Relaxed structures: In0.25Ga0.75P/Al0.875Ga0.125As on GaAs(001)

Each layer is strained to the substrate's lattice, and an alloy is one quasirandom cell.

A superlattice of the two layers (Al21As24Ga20In7P24), relaxed in r2SCAN:
96
Lattice="7.9917 0 0 0 7.9917 0 0 0 33.3881" pbc="T T T"
In 7.95 0.004 0.638
Ga 7.949 3.992 0.649
Ga 4.042 0.004 0.663
Ga 4.033 3.992 0.655
P 1.992 3.993 1.88
P 2.094 0.002 1.958
P 5.907 0.009 2.132
P 5.991 3.987 2.056
In 2.01 2.018 3.437
In 2.01 5.974 3.43
Ga 5.977 5.981 3.41
Ga 5.975 2.011 3.451
P 4.108 5.981 4.838
P 7.877 5.993 4.815
P 4.087 2.007 4.877
P 7.896 1.997 4.853
Ga 4.046 4.013 6.149
Ga 7.936 4.013 6.146
Ga 7.938 7.973 6.149
Ga 4.048 7.971 6.154
P 2.007 4.087 7.376
P 1.997 7.897 7.4
P 5.994 0 7.535
P 5.979 3.996 7.511
In 2.017 2.011 8.821
Ga 5.98 2.014 8.829
Ga 2.015 5.976 8.803
Ga 5.984 5.979 8.823
P 7.984 5.904 10.096
P 7.885 2.091 10.186
P 4.014 5.994 10.172
P 4.108 1.994 10.26
Ga 4.043 4.014 11.532
Ga 7.937 4.019 11.529
Ga 4.053 7.972 11.543
In 7.938 7.969 11.551
P 1.994 4 12.743
P 2.103 7.99 12.839
P 5.987 4.02 12.948
P 5.893 7.974 13.042
In 2.016 2.027 14.302
Ga 5.966 2.022 14.309
In 2.017 5.967 14.311
Ga 5.966 5.974 14.341
P 7.889 2.002 15.708
P 7.895 5.992 15.723
P 4.091 2.022 15.754
P 4.086 5.973 15.77
Al 4.035 0.005 17.036
Al 7.949 0.004 17.017
Al 7.952 3.993 17.021
Ga 4.041 3.994 17.08
As 1.992 0.004 18.397
As 1.984 3.993 18.417
As 5.997 0.002 18.483
As 6.015 3.995 18.506
Al 1.994 1.994 19.836
Al 1.994 5.999 19.828
Al 5.996 1.993 19.893
Al 5.996 6 19.889
As 0.013 1.997 21.28
As 3.981 1.997 21.275
As 0.015 5.996 21.275
As 3.979 5.995 21.27
Al 0.007 3.998 22.689
Al 3.987 3.998 22.688
Al 0.008 7.99 22.689
Al 3.987 7.99 22.688
As 1.997 0 24.106
As 5.995 0.004 24.092
As 1.997 3.995 24.109
As 5.994 3.993 24.096
Al 1.994 1.996 25.517
Al 5.998 1.996 25.518
Al 1.993 5.996 25.512
Ga 5.996 5.996 25.513
As 0.003 1.995 26.938
As 3.994 1.983 26.917
As 0.005 5.997 26.937
As 3.99 6.009 26.918
Al 0.007 3.996 28.346
Ga 3.993 3.997 28.303
Al 0.006 0 28.359
Al 3.992 0 28.355
As 2.022 3.999 29.75
As 5.974 3.997 29.72
As 2.002 7.989 29.791
As 5.992 7.991 29.762
Al 5.973 2.017 31.145
Al 5.974 5.975 31.149
Al 2.026 2.017 31.187
Al 2.026 5.975 31.195
As 7.974 2.097 32.515
As 7.972 5.895 32.523
As 4.024 1.997 32.615
As 4.027 5.995 32.623
